Relaxed structures: amorphous SiO2/HfO2 with an oxide layer of 75% Ba and 25% P

Each slab has the added oxide between SiO2 below and HfO2 above. Learned potentials melted, quenched and relaxed it. DFT then relaxed only its middle, for up to 12 steps.

A slab (Ba6Hf24O107P2Si24), relaxed in r2SCAN:
163
Lattice="10.5 0 0 0 10.5 0 0 0 31" pbc="T T F"
O 4.485 0.013 5.309
O 4.401 7.62 5.371
O 4.502 2.638 5.855
O 2.312 8.982 5.949
Si 3.951 9.093 5.907
O 3.802 5.15 6.051
Si 5.057 1.201 6.306
O 6.688 1.162 6.47
O 2.048 3.235 6.683
Si 3.596 3.694 6.699
Si 4.222 6.594 6.652
O 0.42 6.954 7.085
Si 1.615 8.083 7.158
O 10.227 4.294 7.308
O 8.996 0.065 7.357
O 5.656 6.439 7.394
O 4.698 9.013 7.371
O 8.428 6.353 7.584
O 2.917 7.122 7.567
Si 7.608 0.792 7.787
O 4.47 0.941 7.823
Si 0.862 3.185 7.783
Si 9.959 5.845 7.824
O 0.477 1.61 7.966
O 0.916 9.347 7.959
Si 10.395 0.1 8.22
O 4.059 3.789 8.247
Si 6.963 6.134 8.286
Si 5.059 10.08 8.519
O 6.933 4.547 8.577
O 8.03 2.126 8.658
O 6.671 10.283 8.685
O 1.39 3.783 9.21
O 10.217 5.873 9.395
Si 7.323 3.287 9.53
O 6.787 6.98 9.661
O 4.118 9.732 9.742
Si 4.425 3.306 9.776
O 9.931 10.415 9.792
O 5.902 2.596 9.917
Si 0.901 5.036 10.106
O 3.399 2.216 10.38
O 2.111 6.083 10.366
O 0.842 8.385 10.746
O 8.284 3.505 10.841
O 4.559 4.571 10.773
O 1.646 0.358 10.95
Si 0.331 9.91 11.089
Si 6.71 7.445 11.226
Si 1.917 7.367 11.339
Si 4.269 9.353 11.299
O 0.203 4.535 11.439
O 5.777 8.819 11.381
Si 2.803 1.285 11.553
O 3.283 8.147 11.702
O 8.077 7.945 11.813
Ba 7.677 0.267 12.042
O 3.967 0.24 12.091
Si 9.329 3.934 12.079
O 5.929 6.335 12.131
Si 5.012 4.973 12.3
O 10.068 9.956 12.473
O 1.33 6.711 12.711
O 2.223 2.181 12.753
O 10.014 2.623 12.829
O 3.632 5.508 12.999
O 8.676 4.882 13.156
O 5.675 3.934 13.277
Si 0.953 2.719 13.646
Si 2.196 5.681 13.668
Ba 9.441 7.285 13.715
O 1.398 4.301 13.939
O 6.069 9.818 14.02
O 7.722 1.304 14.497
O 0.906 1.964 15.039
O 2.37 6.555 14.983
Si 6.507 0.402 15.11
Ba 5.363 7.683 15.064
Ba 7.32 3.785 15.202
O 5.382 1.351 15.846
O 7.878 6.775 15.863
Ba 9.696 0.322 16.094
Ba 3.109 2.699 16.314
O 10.121 6.119 16.511
O 7.064 10.178 16.478
Hf 1.614 6.679 16.836
O 0.856 8.631 16.887
P 8.728 6.469 17.112
O 1.937 4.76 17.223
O 3.577 7.272 17.216
O 5.973 7.567 17.542
O 8.151 5.203 17.81
Hf 6.193 1.012 17.853
O 5.55 2.968 17.927
O 8.039 1.743 18.128
P 4.745 7.019 18.182
O 8.955 7.566 18.172
O 0.744 0.728 18.629
O 4.826 5.54 18.61
O 9.212 9.877 18.729
O 10.094 3.469 18.805
Hf 0.48 8.973 18.776
O 1.352 6.718 18.948
O 2.672 2.977 19.036
O 4.363 0.878 19.093
Hf 1.201 4.464 19.106
O 6.565 10.066 19.294
Hf 9.419 1.418 19.505
O 4.446 7.785 19.538
O 2.369 9.419 19.452
Hf 4.717 3.509 19.608
Hf 2.415 0.967 19.842
Hf 8.218 4.721 19.854
Hf 7.931 8.722 19.941
O 7.204 6.764 20
Hf 2.477 7.649 20.554
O 5.908 2.12 20.722
O 6.173 4.573 20.742
O 9.541 5.736 20.714
O 3.453 5.743 20.846
Hf 5.432 0.166 20.895
O 8.832 2.943 20.88
Hf 5.482 6.508 20.933
O 8.855 0.062 20.997
O 0.613 8.35 20.963
O 1.115 4.17 21.102
O 1.003 1.379 21.307
O 3.715 3.109 21.457
O 6.307 8.848 21.518
O 3.508 0.398 21.593
O 8.771 8.124 21.839
O 3.403 8.134 22.212
Hf 10.347 2.962 22.283
Hf 2.612 4.614 22.445
Hf 10.018 6.525 22.612
Hf 9.889 9.874 22.649
Hf 5.326 2.87 22.686
O 6.1 0.856 22.838
O 6.026 6.576 22.806
O 1.555 6.227 22.983
Hf 2.459 1.135 23.218
O 9.649 4.56 23.264
Hf 7.321 8.179 23.299
O 9.607 1.392 23.361
O 1.706 3.064 23.39
O 4.34 4.688 23.492
O 1.173 10.191 23.521
O 7.128 3.267 23.556
O 0.087 8.101 23.769
Hf 2.178 8.259 23.773
O 8.263 9.858 23.917
O 4.175 1.878 24.042
O 8.384 6.601 24.006
Hf 7.897 1.516 24.476
Hf 4.982 6.401 24.515
O 3.295 9.992 24.474
Hf 5.215 10.443 24.455
O 5.78 8.471 24.625
Hf 8.021 4.643 24.69
O 3.228 7.132 25.017
O 6.367 5.402 25.489
O 6.455 0.824 25.646
O 8.619 2.988 25.595

A slab (Ba6Hf24O107P2Si24), relaxed in r2SCAN:
163
Lattice="10.5 0 0 0 10.5 0 0 0 30" pbc="T T F"
O 0.985 2.749 5.249
O 1.237 5.369 5.376
O 4.037 5.784 5.447
O 2.121 0.061 5.623
O 10.129 0.573 5.624
O 2.299 7.861 5.601
O 9.185 4.072 5.832
Si 0.334 4.105 5.946
O 6.572 4.59 5.935
Si 2.515 6.272 5.924
O 8.583 8.67 5.928
Si 1.067 1.28 5.958
O 7.373 2.01 6.011
O 6.233 7.219 5.995
Si 5.492 5.781 6.261
Si 7.741 3.559 6.463
Si 1.964 9.177 6.498
Si 9.562 9.841 6.536
O 6.373 9.893 6.468
Si 7.108 8.425 6.627
Si 7.122 0.737 7.026
O 0.416 9.106 7.048
O 1.441 1.63 7.527
O 0.587 4.054 7.547
O 2.531 6.176 7.542
O 8.574 0.166 7.553
O 5.068 5.57 7.821
O 2.905 9.26 7.824
O 7.752 3.458 8.118
O 3.155 3.699 8.092
O 7.347 8.009 8.187
O 6.284 1.317 8.283
Si 1.657 3.068 8.263
Si 3.575 5.255 8.376
Si 6.906 2.579 9.214
Si 2.588 9.339 9.431
Si 7.684 8.02 9.714
O 1.267 2.912 9.765
O 9.181 8.582 9.823
O 5.682 3.421 9.877
O 3.116 0.28 9.968
O 3.798 5.25 10.014
O 1.081 9.159 10.048
O 7.786 6.477 10.17
O 3.433 8.195 10.248
O 7.941 2.234 10.431
O 6.58 8.939 10.476
Si 10.41 8.321 10.814
Si 4.942 4.453 10.909
O 0.409 6.782 11.069
Si 1.253 2.955 11.331
Si 3.325 0.519 11.573
O 5.948 5.507 11.601
Si 7.533 5.799 11.6
O 4.979 0.294 11.777
O 10.271 2.602 11.826
Si 8.619 2.806 11.841
O 8.392 4.462 11.849
O 2.299 1.788 11.869
O 1.603 4.459 11.871
Si 3.401 8.182 11.884
Si 5.932 9.437 11.878
O 4.385 3.617 12.186
Si 1.192 6 12.312
O 9.796 8.821 12.274
O 4.925 8.26 12.416
O 2.74 9.662 12.367
O 2.535 6.987 12.515
O 7.921 6.921 12.726
O 7.206 9.529 12.892
O 8.149 2.142 13.173
Si 8.425 8.435 13.179
O 0.396 5.978 13.681
P 4.386 3.365 13.803
O 3.893 1.932 13.891
O 5.791 3.49 14.396
Ba 1.304 2.852 14.484
O 3.463 4.336 14.496
O 8.835 8.427 14.698
Ba 0.902 8.538 14.683
Ba 8.844 5.58 15.246
Ba 7.922 1.044 15.339
Ba 4.251 0.164 15.71
O 6.188 6.057 15.664
O 5.741 8.569 15.689
O 10.37 1.095 15.786
O 2.532 9.068 16.407
O 7.579 3.479 16.497
Hf 5.835 4.08 16.519
P 5.769 7.307 16.48
O 0.069 3.787 16.577
O 2.261 1.828 16.652
O 0.86 6.852 16.824
O 4.739 2.602 17.033
O 4.395 6.929 17.196
Hf 0.351 1.856 17.505
O 6.706 7.386 17.721
Hf 2.407 7.742 17.837
Hf 0.54 5.187 17.877
O 9.149 0.57 18.287
Hf 3.403 1.938 18.327
O 4.756 0.374 18.483
O 5.622 4.807 18.474
O 9.215 5.683 18.597
O 1.744 3.406 18.688
O 1.723 0.761 18.799
O 2.243 5.866 18.839
O 1.05 8.487 19.138
Ba 8.822 8.268 19.247
O 9.775 2.929 19.34
Hf 5.269 6.789 19.28
O 3.84 8.254 19.335
Hf 8.783 1.306 20.025
O 3.873 2.992 20.091
O 6.368 8.169 20.118
Hf 5.292 9.879 20.11
O 7.39 2.935 20.24
Hf 8.886 4.509 20.184
Hf 1.728 9.948 20.235
Hf 5.662 3.908 20.303
Hf 2.305 4.467 20.256
O 7.085 0.3 20.635
O 0.283 5.183 20.724
O 4.051 5.543 20.682
O 7.021 5.516 20.664
O 3.567 0.17 20.818
O 10.493 0.327 20.778
O 1.905 4.258 22.379
O 5.414 4.263 22.375
O 8.911 4.262 22.381
O 1.907 9.506 22.377
O 5.416 9.509 22.375
O 8.917 9.509 22.371
O 1.909 1.53 22.577
O 5.412 1.534 22.567
O 8.91 1.536 22.569
O 1.919 6.783 22.574
O 5.419 6.786 22.566
O 8.922 6.784 22.574
Hf 0.158 0.416 22.86
Hf 3.662 0.418 22.862
Hf 7.164 0.418 22.856
Hf 0.168 5.666 22.867
Hf 3.668 5.669 22.861
Hf 7.168 5.669 22.861
Hf 1.91 3.001 23.962
Hf 5.413 3.003 23.956
Hf 8.911 3.002 23.962
Hf 1.92 8.252 23.962
Hf 5.421 8.251 23.957
Hf 8.921 8.254 23.958
O 0.162 4.291 24.339
O 3.661 4.293 24.328
O 7.159 4.295 24.334
O 0.163 9.541 24.332
O 3.665 9.543 24.331
O 7.173 9.543 24.326
O 0.156 1.85 24.389
O 3.664 1.854 24.387
O 7.16 1.852 24.385
O 0.173 7.099 24.394
O 3.675 7.101 24.389
O 7.168 7.102 24.387

A slab (Ba6Hf24O107P2Si24), relaxed in r2SCAN:
163
Lattice="10.5 0 0 0 10.5 0 0 0 30" pbc="T T F"
O 5.09 1.649 5.344
O 3.092 10.142 5.327
O 2.459 2.173 5.36
O 7.808 2.2 5.609
O 2.63 7.328 5.634
Si 3.602 1.123 5.829
O 10.441 2.784 5.924
O 6.095 4.151 5.871
O 2.141 4.635 6.017
O 9.418 0.23 6.087
Si 6.279 2.517 6.061
O 0.182 6.115 6.079
Si 3.26 8.761 6.177
Si 1.507 3.139 6.256
Si 9.194 1.832 6.386
Si 1.749 6.162 6.41
O 4.846 8.746 6.4
O 8.343 5.433 6.516
O 9.32 8.074 6.644
O 6.265 6.781 6.816
Si 6.777 5.261 6.861
O 7.219 9.412 6.939
Si 9.443 6.507 7.015
Si 8.832 9.543 7.04
Si 6.088 8.315 7.306
O 3.617 1.126 7.46
O 6.202 2.205 7.66
O 2.619 8.9 7.655
O 1.699 2.822 7.851
O 8.988 1.961 8.01
O 1.749 6.509 8.017
O 6.53 4.688 8.361
Si 3.077 2.262 8.487
O 9.324 9.931 8.539
O 4.138 3.494 8.587
O 9.465 6.393 8.647
Si 5.746 3.326 8.738
Si 2.61 7.685 8.729
O 5.972 8.357 8.939
O 3.969 6.852 9.043
Si 9.073 0.884 9.282
O 7.533 0.765 9.901
O 2.852 1.645 9.934
Si 5.474 7.181 9.88
O 1.738 8.049 10.02
O 6.903 6.359 10.081
Si 8.583 6.351 10.072
O 6.035 2.932 10.268
O 10.075 1.206 10.448
Si 6.505 1.481 10.87
O 9.12 5.053 10.904
O 5.118 0.594 10.956
O 8.935 7.661 10.993
Si 3.527 0.847 11.138
O 5.076 7.585 11.388
O 2.639 10.016 11.373
Si 1.854 8.623 11.492
O 7.112 1.836 12.325
O 0.455 8.719 12.275
O 0.812 4.154 12.433
Si 9.859 4.784 12.359
O 3.264 1.692 12.483
O 2.72 7.634 12.455
Si 9.542 7.87 12.491
Ba 0.244 1.555 12.767
Si 4.338 7.837 12.823
Ba 3.846 4.289 12.891
O 9.823 6.312 13.057
O 8.863 3.683 13.163
Si 7.352 3.046 13.423
O 6.306 4.235 13.428
O 4.504 9.333 13.395
O 8.766 8.63 13.639
O 4.59 6.698 13.896
Hf 3.678 0.516 14.157
Ba 7.219 6.598 14.62
O 1.949 10.415 14.616
O 7.265 2.17 14.834
O 4.199 2.447 14.839
Ba 1.869 7.906 15.062
O 10.153 1.851 15.823
O 4.664 0.298 15.892
O 6.67 8.823 15.945
Hf 5.76 2.106 16.134
O 9.891 4.831 16.132
Ba 8.964 9.95 16.124
O 9.555 7.304 16.393
O 5.004 3.861 16.896
Ba 2.484 2.937 16.978
P 10.133 6.047 17.019
Hf 5.287 9.308 17.089
Hf 9.427 2.933 17.173
O 6.954 5.885 17.156
O 1.158 6.324 17.246
O 3.726 7.929 17.164
O 7.333 3.29 17.359
Si 6.272 4.505 17.69
O 5.975 0.828 17.902
O 0.501 3.54 18.262
O 2.411 0.819 18.362
O 9.499 5.694 18.429
O 9.138 1.396 18.468
Hf 2.691 6.976 18.625
O 6.338 8.303 18.571
O 2.992 5.023 18.713
O 1.613 8.934 18.665
Hf 7.7 6.837 18.846
O 9.138 8.16 19.069
O 5.911 4.904 19.219
P 2.493 10.137 19.238
O 3.975 9.679 19.419
Hf 5.865 1.381 19.864
Hf 0.628 4.62 19.943
O 4.453 2.713 19.962
O 4.023 6.907 20.177
Hf 0.079 8.719 20.23
Hf 4.118 4.587 20.315
O 1.196 6.746 20.271
Hf 5.449 8.368 20.346
Hf 9.178 1.656 20.411
O 7.311 2.507 20.451
O 1.815 10.214 20.622
O 9.764 3.493 20.658
O 2.146 3.649 20.721
O 6.96 6.961 20.686
O 6.492 10.151 20.693
O 9.569 10.241 20.793
O 0.444 1.495 22.307
O 5.694 1.49 22.319
O 0.439 4.99 22.308
O 5.689 4.985 22.321
O 0.442 8.492 22.309
O 5.691 8.481 22.321
O 2.973 1.489 22.503
O 8.222 1.488 22.513
O 2.969 4.994 22.505
O 8.216 4.985 22.521
O 2.971 8.492 22.505
O 8.219 8.487 22.516
Hf 1.856 3.241 22.786
Hf 7.105 3.235 22.808
Hf 1.855 6.742 22.789
Hf 7.105 6.736 22.807
Hf 1.856 10.242 22.789
Hf 7.108 10.237 22.803
Hf 4.439 1.488 23.9
Hf 9.697 1.488 23.898
Hf 4.438 4.989 23.901
Hf 9.697 4.986 23.9
Hf 4.438 8.488 23.901
Hf 9.695 8.488 23.899
O 0.492 3.241 24.265
O 3.292 3.24 24.316
O 5.735 3.235 24.28
O 8.55 3.235 24.333
O 0.491 6.739 24.266
O 3.292 6.742 24.321
O 5.736 6.733 24.28
O 8.551 6.739 24.329
O 0.49 10.243 24.264
O 3.292 10.24 24.324
O 5.734 10.237 24.27
O 8.549 10.239 24.329

A slab (Ba6Hf24O107P2Si24), relaxed in r2SCAN:
163
Lattice="10.5 0 0 0 10.5 0 0 0 30" pbc="T T F"
O 4.387 8.602 5.279
O 2.157 7.042 5.42
O 7.006 9.18 5.445
O 1.742 9.541 5.498
O 4.971 0.527 5.69
O 9.665 8.575 5.707
Si 2.89 8.423 5.855
Si 5.517 9.542 5.996
O 5.868 2.868 6.134
O 10.315 5.756 6.099
O 10.125 0.453 6.227
O 2.182 4.626 6.159
O 7.888 6.806 6.203
O 8.047 4.34 6.304
Si 8.16 8.385 6.278
Si 0.329 9.527 6.317
O 3.144 2.26 6.442
Si 1.388 6 6.397
Si 4.702 1.822 6.601
O 0.4 2.81 6.618
Si 8.85 5.644 6.768
Si 1.938 3.24 6.922
Si 7.188 3.207 7.026
Si 9.874 1.693 7.199
O 8.286 2.009 7.181
O 3.113 8.473 7.472
O 5.635 9.435 7.61
O 1.496 6.551 7.928
O 8.072 8.752 7.873
O 0.643 9.047 7.855
O 4.987 1.571 8.193
O 4.245 4.384 8.438
O 8.966 5.626 8.391
Si 1.843 8.073 8.396
O 1.97 3.516 8.507
O 6.578 3.609 8.495
O 10.328 1.296 8.684
Si 6.776 9.222 8.736
Si 5.133 3.088 8.929
O 7.235 0.069 9.505
Si 3.07 4.03 9.56
O 6.216 8.206 9.844
Si 9.161 5.523 9.988
O 2.003 7.919 9.975
Si 0.232 1.356 10.296
O 4.189 2.954 10.29
O 8.736 4.024 10.332
O 1.68 1.936 10.516
O 2.645 5.268 10.483
O 0.161 5.962 10.492
Ba 3.088 0.013 10.776
O 8.099 6.371 10.83
Si 1.65 6.507 10.835
O 0.229 10.29 10.885
Si 7.119 0.452 11.08
O 7.033 2.063 11.127
O 9.656 1.998 11.329
Si 5.779 8.477 11.378
Si 8.389 2.965 11.474
O 4.332 7.848 11.555
O 5.739 10.151 11.557
O 9.505 8.179 11.784
O 8.286 10.386 12.003
Si 9.794 9.727 12.13
Si 8.312 7.186 12.206
O 1.97 7.057 12.325
O 6.84 7.915 12.433
O 8.101 3.578 12.929
Si 3.367 7.865 12.942
O 3.112 9.445 13.145
O 8.572 6.49 13.584
O 10.323 9.822 13.598
O 0.661 4.264 13.655
O 3.954 6.997 14.118
Si 8.008 3.014 14.476
Ba 0.413 6.758 14.546
Ba 4.139 0.87 14.641
O 7.056 1.768 14.681
O 9.613 2.522 14.786
P 0.474 3.415 14.87
Ba 6.372 6.777 15.066
O 1.57 2.437 15.239
O 7.763 4.252 15.514
Ba 9.077 10.444 15.614
O 6.682 9.457 15.723
O 0.156 4.362 16.096
O 2.033 9.998 16.363
O 4.137 8.589 16.536
O 8.794 6.837 16.745
O 1.81 7.481 16.861
P 2.671 8.777 16.959
O 4.597 0.905 17.132
Hf 8.855 4.914 17.095
Hf 5.732 9.704 17.295
Ba 1.343 1.947 17.88
O 7.299 5.488 18.34
O 9.695 0.622 18.494
O 9.51 3.402 18.515
O 2.735 8.832 18.544
O 6.728 0.499 18.63
O 3.414 3.248 18.609
O 6.661 8.411 18.62
O 6.65 3.07 18.746
Hf 4.956 2.019 18.827
O 10.117 5.893 18.756
O 10.002 8.473 18.794
Hf 1.164 7.278 18.912
Hf 8.329 7.169 18.993
Hf 8.266 1.817 19.212
O 1.939 5.769 19.812
O 4.551 0.412 19.936
O 1.412 0.351 20.146
O 4.896 5.53 20.098
Hf 6.611 4.613 20.193
Hf 10.095 9.932 20.216
Hf 3.271 4.384 20.286
Hf 10.048 4.436 20.274
Hf 6.565 9.624 20.337
Hf 3.044 9.701 20.402
O 8.329 5.765 20.569
O 8.315 0.458 20.688
O 1.251 3.358 20.697
O 1.331 8.318 20.705
O 8.248 8.423 20.709
O 4.932 3.022 20.76
O 8.417 3.165 20.776
O 4.845 8.561 20.806
O 3.088 4.33 22.41
O 6.59 4.327 22.41
O 10.087 4.33 22.409
O 3.095 9.576 22.405
O 6.589 9.579 22.408
O 10.096 9.581 22.405
O 3.091 1.802 22.596
O 6.586 1.801 22.601
O 10.088 1.804 22.603
O 6.593 7.049 22.598
O 3.089 7.051 22.606
O 10.085 7.053 22.604
Hf 1.339 2.919 22.889
Hf 4.838 2.921 22.891
Hf 8.337 2.919 22.891
Hf 1.338 8.167 22.888
Hf 4.842 8.167 22.89
Hf 8.338 8.169 22.889
Hf 3.091 0.331 23.987
Hf 6.588 0.334 23.991
Hf 10.09 0.332 23.989
Hf 3.086 5.581 23.996
Hf 6.589 5.583 23.993
Hf 10.084 5.582 23.994
O 1.343 1.478 24.412
O 4.836 1.482 24.419
O 8.337 1.482 24.418
O 1.336 4.286 24.365
O 4.835 4.289 24.366
O 8.336 4.289 24.364
O 1.332 6.728 24.418
O 4.841 6.73 24.417
O 8.335 6.734 24.424
O 1.343 9.536 24.36
O 4.842 9.539 24.362
O 8.343 9.542 24.357

A slab (Ba6Hf24O107P2Si24), relaxed in r2SCAN:
163
Lattice="10.5 0 0 0 10.5 0 0 0 30" pbc="T T F"
O 2.104 0.169 5.444
O 1.002 2.716 5.381
O 2.278 7.878 5.403
O 9.487 4.816 5.498
O 1.642 5.239 5.51
O 3.65 2.209 5.646
O 10.461 9.365 5.705
Si 0.465 4.179 5.923
Si 2.14 1.703 5.996
Si 1.547 9.244 5.985
O 6.905 5.936 6.146
O 4.192 6.049 6.088
Si 2.596 6.413 6.108
O 9.032 7.354 6.089
O 7.857 9.764 6.052
O 5.622 3.816 6.245
O 6.033 1.217 6.418
Si 8.516 5.862 6.359
Si 9.152 8.893 6.517
Si 4.952 2.414 6.594
Si 5.515 5.344 6.761
Si 6.982 0.121 7.12
O 0.287 3.91 7.513
O 2.01 1.713 7.632
O 1.738 9.137 7.588
O 2.138 6.531 7.663
O 8.753 5.523 7.923
O 6.092 9.52 7.95
O 8.085 0.843 8.103
O 4.447 2.524 8.144
O 9.304 9.105 8.152
O 5.449 5.414 8.397
O 3.814 0.083 8.512
Si 2.284 7.912 8.485
Si 9.769 4.477 8.613
Si 3.244 1.565 8.674
O 3.886 8.082 8.734
Si 4.805 9.402 8.921
Si 9.118 10.468 9.017
O 0.117 0.521 9.242
O 9.516 3.232 9.593
O 10.454 5.595 9.69
O 1.344 7.891 9.742
Si 5.405 5.278 10.034
O 2.454 1.469 10.127
O 5.273 9.391 10.46
O 8.423 10.326 10.451
Si 1.012 0.784 10.565
O 4.006 4.54 10.6
O 6.774 4.599 10.634
Si 0.715 6.683 10.594
O 5.364 6.749 10.695
Si 10.292 3.244 11.049
O 1.335 3.767 10.991
O 2.002 6.109 11.421
Si 5.763 8.15 11.411
O 0.075 1.726 11.516
Si 2.626 4.589 11.537
O 1.224 9.953 11.478
O 7.375 8.254 11.567
O 10.344 7.501 11.694
Si 8.033 9.704 11.88
O 9.227 4.028 11.976
Si 7.547 4.07 12.034
O 6.904 2.583 12.155
Si 0.326 8.927 12.433
O 6.964 0.013 12.736
O 5.051 8.172 12.823
O 9.374 9.59 12.785
O 2.911 4.379 13.091
O 7.244 4.988 13.323
Si 6.538 1.508 13.366
Ba 4.981 5.864 13.62
O 4.978 1.456 13.72
O 1.191 8.581 13.7
Ba 3.491 9.769 13.939
Ba 0.881 6.213 14.406
O 7.556 1.759 14.588
O 3.244 7.257 15.384
Ba 3.545 2.861 15.522
O 2.174 0.616 15.724
Ba 7.811 3.945 15.964
Ba 7.896 10.328 16.043
O 10.121 5.491 16.385
O 5.136 6.03 16.428
O 5.11 8.653 16.4
O 0.065 1.728 16.524
P 4.278 7.344 16.486
O 0.173 9.649 16.49
P 0.957 0.47 16.602
O 5.599 2.257 16.605
O 3.757 7.356 17.959
O 1.377 0.467 18.158
O 9.154 3.721 18.232
O 3.975 3.858 18.227
O 9.067 7.55 18.158
O 6.601 0.202 18.294
O 4.064 0.383 18.316
Hf 10.381 5.601 18.307
O 9.292 0.355 18.403
O 1.196 3.874 18.358
O 6.54 4.012 18.351
O 1.113 7.334 18.358
Hf 5.255 2.115 18.5
O 6.306 7.359 18.494
Hf 5.237 5.542 18.646
Hf 10.344 9.013 18.647
Hf 5.223 9.175 18.643
Hf 10.389 2.191 18.695
Hf 2.595 3.888 19.817
Hf 7.827 7.362 19.833
Hf 2.696 0.405 19.863
Hf 7.88 0.364 19.901
Hf 7.874 3.878 19.876
O 8.97 5.642 19.867
Hf 2.46 7.324 19.852
O 3.739 5.696 19.988
O 3.715 9.027 19.996
O 3.718 2.145 20.07
O 6.494 2.099 20.219
O 9.006 2.133 20.184
O 8.975 9.076 20.17
O 1.197 9.169 20.239
O 1.218 2.048 20.27
O 1.227 5.618 20.299
O 6.457 5.586 20.339
O 6.436 9.169 20.319
O 2.364 0.371 21.972
O 7.611 0.367 21.96
O 2.367 3.869 21.979
O 7.614 3.874 21.963
O 2.364 7.364 21.972
O 7.612 7.366 21.967
O 5.084 0.36 22.161
O 10.339 0.37 22.162
O 5.089 3.863 22.169
O 10.34 3.866 22.166
O 5.088 7.36 22.167
O 10.339 7.368 22.16
Hf 6.2 2.112 22.444
Hf 6.201 9.113 22.45
Hf 0.957 2.118 22.461
Hf 0.958 5.617 22.457
Hf 6.206 5.613 22.455
Hf 0.955 9.117 22.452
Hf 8.867 0.367 23.546
Hf 8.867 3.866 23.549
Hf 8.87 7.367 23.549
Hf 3.62 0.359 23.557
Hf 3.623 3.86 23.562
Hf 3.62 7.359 23.558
O 2.328 2.112 23.936
O 7.575 2.119 23.912
O 2.328 5.619 23.934
O 7.577 5.618 23.928
O 2.328 9.116 23.924
O 7.576 9.123 23.918
O 4.771 2.107 23.98
O 10.015 2.116 23.982
O 4.771 5.609 23.985
O 10.017 5.619 23.976
O 4.771 9.109 23.982
O 10.017 9.117 23.975

A slab (Ba6Hf24O107P2Si24), relaxed in r2SCAN:
163
Lattice="10.5 0 0 0 10.5 0 0 0 30" pbc="T T F"
O 3.56 4.599 5.282
O 1.228 3.155 5.485
O 6.222 5.467 5.537
O 5.62 2.829 5.609
O 1.014 5.761 5.635
O 0.452 0.403 5.88
Si 5.069 4.354 5.929
Si 2.032 4.522 5.934
O 6.392 0.08 5.993
O 8.871 6.285 5.95
O 6.923 8.059 6.058
O 0.21 8.219 6.14
Si 7.275 6.494 6.292
Si 0.953 1.858 6.446
Si 10.4 6.647 6.437
Si 6.131 1.59 6.561
Si 10.399 9.663 6.813
Si 7.186 9.444 6.872
O 8.786 9.761 6.983
O 2.431 1.623 7.056
O 7.603 1.926 7.12
O 10.278 2.245 7.5
O 4.848 4.446 7.536
O 2.263 4.556 7.546
O 5.017 1.381 7.714
O 8.531 4.134 7.876
O 7.056 6.276 7.883
Si 8.781 2.547 8.008
O 0.083 6.417 8.047
Si 3.51 1.493 8.248
O 0.661 9.747 8.258
O 6.623 9.384 8.408
Si 3.548 4.322 8.505
Si 7.683 5.137 8.814
O 3.064 0.186 9.057
O 3.448 2.837 9.152
O 8.502 1.725 9.408
Si 1.444 0.04 9.499
O 3.786 5.584 9.451
Si 0.67 6.829 9.522
O 2.164 7.528 9.643
O 6.725 4.229 9.774
O 4.682 8.293 9.832
O 8.613 5.792 9.944
Si 6.153 8.983 9.859
O 0.958 1.527 10.039
Si 3.659 7.041 10.15
O 10.01 7.8 10.187
O 0.851 5.477 10.386
O 7.197 7.925 10.447
Si 7.743 0.947 10.623
O 6.364 10.461 10.585
Si 8.593 7.182 10.732
O 1.091 9.697 10.836
O 8.829 10.337 11.182
Si 6.659 3.852 11.392
O 7.083 2.186 11.475
O 5.002 3.958 11.605
Si 1.069 1.979 11.672
O 4.069 6.632 11.668
Si 10.317 9.997 11.831
O 0.352 3.44 11.89
Si 0.997 4.933 11.906
O 2.512 1.785 12.249
O 2.532 4.681 12.312
O 8.617 7.128 12.326
Si 4.096 5.118 12.384
O 0.117 0.926 12.544
Ba 4.788 1.308 12.615
O 7.421 4.55 12.563
O 0.391 6.041 12.934
O 10.419 8.818 12.937
Si 9.883 7.284 13.372
O 4.606 5.25 13.856
O 4.888 9.657 13.994
Ba 6.391 7.056 14.213
O 9.347 7.278 14.829
Ba 1.637 10.26 14.988
Ba 8.104 3.366 15.117
O 5.608 1.21 15.298
P 5.425 10.136 15.354
O 2.247 7.793 15.483
Ba 2.8 5.151 15.679
O 6.684 9.39 15.723
O 10.385 2.366 15.922
O 7.231 5.457 15.986
O 2.344 2.327 16.396
O 4.266 10.042 16.414
O 4.619 6.71 16.727
P 0.943 2.709 16.979
O 4.936 3.655 17.026
Hf 3.158 8.112 17.169
Ba 8.754 8.154 17.181
Hf 4.617 1.75 17.293
O 0.879 4.233 17.319
O 1.53 9.687 17.339
Hf 6.059 5.393 17.501
O 6.149 1.059 18.312
O 0.682 1.902 18.282
O 6.808 7.026 18.433
O 2.425 6.709 18.494
O 7.22 4.189 18.694
O 3.378 1.529 18.827
O 3.417 9.107 18.967
Hf 1.871 0.003 19.12
O 10.166 7.206 19.096
Hf 0.864 5.356 19.294
O 10.274 10.425 19.56
O 2.317 4.124 19.797
O 9.96 3.959 19.875
Hf 6.532 0.306 20.115
Hf 10.204 2.043 20.214
O 5.545 9.173 20.215
Hf 3.087 7.64 20.335
Hf 6.675 7.555 20.326
O 8.129 9.076 20.327
Hf 3.555 2.797 20.471
O 5.247 3.85 20.479
Hf 10.134 8.586 20.487
Hf 7.205 4.015 20.58
O 1.602 9.091 20.646
O 8.222 1.672 20.709
O 1.55 1.458 20.846
O 4.848 6.659 20.83
O 4.982 1.213 20.95
O 7.979 5.96 20.892
O 1.461 6.444 20.924
O 3.157 2.499 22.515
O 6.66 2.503 22.512
O 10.151 2.506 22.516
O 3.173 7.749 22.508
O 6.666 7.752 22.508
O 10.159 7.753 22.514
O 3.165 5.221 22.707
O 6.665 5.224 22.71
O 10.165 5.227 22.717
O 3.162 10.473 22.704
O 6.666 10.477 22.703
O 10.164 10.476 22.706
Hf 1.413 1.089 22.997
Hf 4.913 1.091 22.992
Hf 8.413 1.095 22.995
Hf 1.417 6.337 22.997
Hf 4.917 6.34 22.994
Hf 8.414 6.343 23
Hf 3.163 3.753 24.1
Hf 6.662 3.753 24.1
Hf 10.161 3.754 24.104
Hf 3.167 9.002 24.093
Hf 6.666 9.005 24.092
Hf 10.165 9.006 24.097
O 1.407 2.457 24.47
O 4.912 2.46 24.467
O 8.406 2.461 24.473
O 1.417 4.899 24.53
O 4.911 4.903 24.525
O 8.412 4.904 24.529
O 1.422 7.708 24.464
O 4.921 7.71 24.465
O 8.411 7.712 24.472
O 1.415 10.149 24.523
O 4.914 10.152 24.517
O 8.416 10.155 24.52
